Relaxed structures: P63mc GaN(10-10) on Pnnm RuAs2(001)

2 cells of GaN(10-10) on 1 of RuAs2(001), with [0001] along [100]; the film is strained by +4.7% and −2.7% in the plane and −0.1% along its normal. The learned potential PET-MAD placed the film on the substrate, for up to three pairs of terminations. DFT then relaxed up to 6 Å on each side of the interface, with the rest of the substrate held and the rest of the film rigid, and the same atoms of each slab alone.

The interface (30 As, 28 Ga, 28 N and 15 Ru atoms), relaxed in r2SCAN+rVV10:
101
Lattice="5.4274 0 0 0 6.1928 0 0 0 53.76" pbc="T T F"
As 0.889 2.238 6.802
As 4.548 3.947 6.806
Ru 5.427 6.192 6.918
As 3.645 0.828 8.219
As 1.792 5.37 8.215
Ru 2.716 3.097 8.266
As 0.922 2.262 9.741
As 4.51 3.929 9.743
Ru 0.002 0 9.761
As 3.645 0.828 11.232
Ru 2.714 3.097 11.228
As 1.788 5.369 11.231
Ru 0 0 12.729
As 0.925 2.269 12.729
As 4.502 3.923 12.729
As 3.639 0.827 14.225
Ru 2.714 3.096 14.225
As 1.789 5.366 14.225
Ru 0 0 15.72
As 0.925 2.269 15.72
As 4.502 3.923 15.72
As 3.639 0.827 17.216
Ru 2.714 3.096 17.216
As 1.789 5.366 17.216
Ru 0 0 18.712
As 0.925 2.269 18.712
As 4.502 3.923 18.712
As 3.639 0.827 20.208
Ru 2.714 3.096 20.208
As 1.789 5.366 20.208
Ru 0 0 21.704
As 0.925 2.269 21.704
As 4.502 3.923 21.704
As 3.637 0.834 23.203
Ru 2.706 3.098 23.174
As 1.783 5.377 23.207
Ru 5.416 0.018 24.699
As 0.918 2.28 24.665
As 4.504 3.931 24.674
Ru 2.714 3.106 26.066
As 1.763 5.366 26.22
As 3.714 0.863 26.301
Ru 0.116 0.051 27.729
As 1.014 2.383 27.72
As 4.463 3.867 27.652
N 1.427 5.951 29.52
N 1.508 2.828 29.586
Ga 3.421 5.948 29.562
Ga 3.489 2.945 29.653
Ga 0.754 1.283 30.502
N 4.173 1.326 30.475
Ga 0.73 4.423 30.458
N 4.163 4.481 30.638
N 1.439 1.313 32.329
Ga 3.437 1.321 32.329
N 1.432 4.41 32.314
Ga 3.424 4.436 32.394
Ga 0.722 2.869 33.257
N 4.147 2.863 33.274
Ga 0.72 5.956 33.26
N 4.149 5.99 33.293
N 1.428 2.869 35.083
Ga 3.43 2.87 35.089
N 1.428 5.965 35.083
Ga 3.43 5.967 35.089
Ga 0.716 1.32 36.018
N 4.142 1.324 36.023
Ga 0.716 4.417 36.018
N 4.142 4.42 36.023
N 1.428 1.321 37.836
Ga 3.43 1.322 37.842
N 1.428 4.417 37.836
Ga 3.43 4.419 37.842
Ga 0.716 2.868 38.771
N 4.142 2.872 38.777
Ga 0.716 5.965 38.771
N 4.142 5.968 38.777
N 1.428 2.869 40.59
Ga 3.43 2.87 40.596
N 1.428 5.965 40.59
Ga 3.43 5.967 40.596
Ga 0.716 1.32 41.525
N 4.142 1.324 41.531
Ga 0.716 4.417 41.525
N 4.142 4.42 41.531
N 1.436 1.32 43.347
N 1.436 4.417 43.347
Ga 3.446 1.32 43.36
Ga 3.446 4.417 43.36
Ga 0.694 2.869 44.225
Ga 0.694 5.966 44.225
N 4.14 2.868 44.277
N 4.14 5.965 44.277
N 1.455 2.869 46.125
N 1.455 5.966 46.125
Ga 3.456 2.869 46.19
Ga 3.456 5.966 46.19
Ga 0.536 1.322 46.727
Ga 0.536 4.418 46.727
N 4.167 1.32 46.986
N 4.167 4.416 46.986

The strained slab of P63mc GaN(10-10) alone (28 Ga and 28 N atoms), relaxed in r2SCAN+rVV10:
56
Lattice="5.4274 0 0 0 6.1928 0 0 0 30.72" pbc="T T F"
N 1.422 2.903 6.687
N 1.421 5.999 6.687
Ga 3.219 2.903 6.935
Ga 3.219 5.999 6.935
Ga 0.71 1.354 7.472
N 4.138 1.355 7.543
Ga 0.71 4.451 7.472
N 4.138 4.451 7.543
N 1.394 1.354 9.391
Ga 3.376 1.355 9.437
N 1.394 4.45 9.391
Ga 3.377 4.451 9.437
Ga 0.701 2.902 10.304
N 4.117 2.903 10.321
Ga 0.701 5.999 10.304
N 4.117 5.999 10.321
N 1.396 2.902 12.136
Ga 3.398 2.903 12.143
N 1.396 5.998 12.136
Ga 3.398 6 12.143
Ga 0.684 1.353 13.072
N 4.109 1.357 13.078
Ga 0.684 4.449 13.072
N 4.109 4.453 13.078
N 1.396 1.354 14.89
Ga 3.398 1.355 14.896
N 1.396 4.45 14.89
Ga 3.398 4.452 14.896
Ga 0.684 2.901 15.825
N 4.109 2.905 15.831
Ga 0.684 5.998 15.825
N 4.109 6.001 15.831
N 1.396 2.902 17.644
Ga 3.398 2.903 17.65
N 1.396 5.998 17.644
Ga 3.398 6 17.65
Ga 0.684 1.353 18.579
N 4.109 1.357 18.585
Ga 0.684 4.449 18.579
N 4.109 4.453 18.585
N 1.403 1.353 20.401
Ga 3.413 1.353 20.414
N 1.403 4.45 20.401
Ga 3.413 4.449 20.414
Ga 0.662 2.902 21.279
N 4.108 2.901 21.331
Ga 0.662 5.999 21.279
N 4.108 5.997 21.331
N 1.423 2.902 23.179
Ga 3.423 2.902 23.244
N 1.423 5.998 23.179
Ga 3.423 5.999 23.244
Ga 0.503 1.355 23.781
Ga 0.503 4.451 23.781
N 4.135 1.353 24.04
N 4.135 4.449 24.04
